Relaxed crystal structures

Ag3PS4 (Pmn21), relaxed in r2SCAN+D4:
{"group": "Pmn2_1", "cell": {"a": 7.567, "b": 6.94, "c": 6.383}, "sites": [["Ag", "4b", 0.211, 0.289, 0], ["Ag", "2a", 0, 0.1584, 0.4155], ["P", "2a", 0, 0.7985, -0.0245], ["S", "2a", 0, 0.8099, 0.2957], ["S", "2a", 0, 0.0622, 0.8283], ["S", "4b", 0.28, 0.3541, 0.3798]]}

Ag2S (P42/nnm), relaxed in r2SCAN+D4:
{"group": "P4_2/nnm", "origin": 1, "cell": {"a": 4.384, "c": 7.105}, "sites": [["Ag", "4e", 0.25, 0.25, 0.25], ["S", "2a", 0, 0, 0]]}

Ag2S (P4/nmm), relaxed in r2SCAN+D4:
{"group": "P4/nmm", "origin": 1, "cell": {"a": 5.778, "c": 3.911}, "sites": [["Ag", "4d", 0.25, 0.25, 0], ["S", "2c", 0, 0.5, 0.3405]]}

Ag2S (P4212), relaxed in r2SCAN+D4:
{"group": "P42_12", "cell": {"a": 5.649, "c": 3.939}, "sites": [["Ag", "4e", 0.2006, 0.2006, 0], ["S", "2c", 0, 0.5, 0.347]]}

AgS (C2/m), relaxed in r2SCAN+D4:
{"group": "C2/m", "cell": {"a": 8.735, "b": 7.184, "c": 4.3, "beta": 141.77}, "sites": [["Ag", "4e", 0.25, 0.25, 0], ["S", "4i", 0.305, 0, 0.7231]]}

Ag2S3 (Cmcm), relaxed in r2SCAN+D4:
{"group": "Cmcm", "cell": {"a": 11.521, "b": 4.76, "c": 7.481}, "sites": [["Ag", "8e", 0.1337, 0, 0], ["S", "4c", 0, 0.4193, 0.25], ["S", "8g", 0.145, 0.6785, 0.25]]}

Ag2S (C2/c), relaxed in r2SCAN+D4:
{"group": "C2/c", "cell": {"a": 4.207, "b": 8.127, "c": 6.975, "beta": 107.03}, "sites": [["Ag", "4a", 0, 0, 0], ["Ag", "4e", 0, 0.2992, 0.25], ["S", "4e", 0, 0.6174, 0.25]]}

Ag2S (R-3m), relaxed in r2SCAN+D4:
{"group": "R-3m", "cell": {"a": 6.435, "c": 11.476}, "sites": [["Ag", "3a", 0, 0, 0], ["Ag", "9e", 0.5, 0, 0], ["S", "6c", 0, 0, 0.2082]]}

Ag2S (I41/amd), relaxed in r2SCAN+D4:
{"group": "I4_1/amd", "origin": 2, "cell": {"a": 7.697, "c": 4.072}, "sites": [["Ag", "8c", 0, 0, 0], ["S", "4b", 0, 0.25, 0.375]]}

AgBiS2 (C2), relaxed in r2SCAN+D4:
{"group": "C2", "cell": {"a": 6.878, "b": 4.158, "c": 6.643, "beta": 103.13}, "sites": [["Bi", "2a", 0, 0, 0], ["Ag", "2b", 0, 0.6274, 0.5], ["S", "4c", 0.7171, -0.0539, 0.2477]]}

Ag3BiS3 (P2/c), relaxed in r2SCAN+rVV10:
{"group": "P2/c", "cell": {"a": 11.855, "b": 4.074, "c": 7.215, "beta": 110.98}, "sites": [["Ag", "2a", 0, 0, 0], ["Ag", "4g", 0.1965, 0.1391, 0.3692], ["Bi", "2f", 0.5, 0.8014, 0.25], ["S", "2e", 0, 0.4051, 0.25], ["S", "4g", 0.3591, 0.7517, 0.4963]]}

Ag3BiS3 (P-1), relaxed in r2SCAN+rVV10:
{"group": "P-1", "cell": {"a": 7, "b": 7.271, "c": 7.745, "alpha": 80.78, "beta": 111.56, "gamma": 124.17}, "sites": [["Bi", "2i", 0.833, 0.6706, 0.4613], ["Ag", "2i", 1.0334, 0.2131, 0.0471], ["Ag", "2i", 0.463, 0.9911, 0.2975], ["Ag", "2i", 0.3413, 0.6713, -0.0349], ["S", "2i", 0.0406, 0.6098, 0.2575], ["S", "2i", 0.7241, 0.9227, 0.2019], ["S", "2i", 0.4156, 0.2955, 0.3263]]}

Ag3BiS3 (P-1), relaxed in r2SCAN+D4:
{"group": "P-1", "cell": {"a": 7.022, "b": 7.283, "c": 7.785, "alpha": 80.28, "beta": 111.87, "gamma": 124.32}, "sites": [["Bi", "2i", 0.8307, 0.6692, 0.4589], ["Ag", "2i", 0.0317, 0.2119, 0.0492], ["Ag", "2i", 0.4616, -0.0083, 0.2974], ["Ag", "2i", 0.3415, 0.6708, -0.0343], ["S", "2i", 0.037, 0.6107, 0.2564], ["S", "2i", 0.7209, 0.9225, 0.2027], ["S", "2i", 0.4144, 0.2947, 0.3278]]}
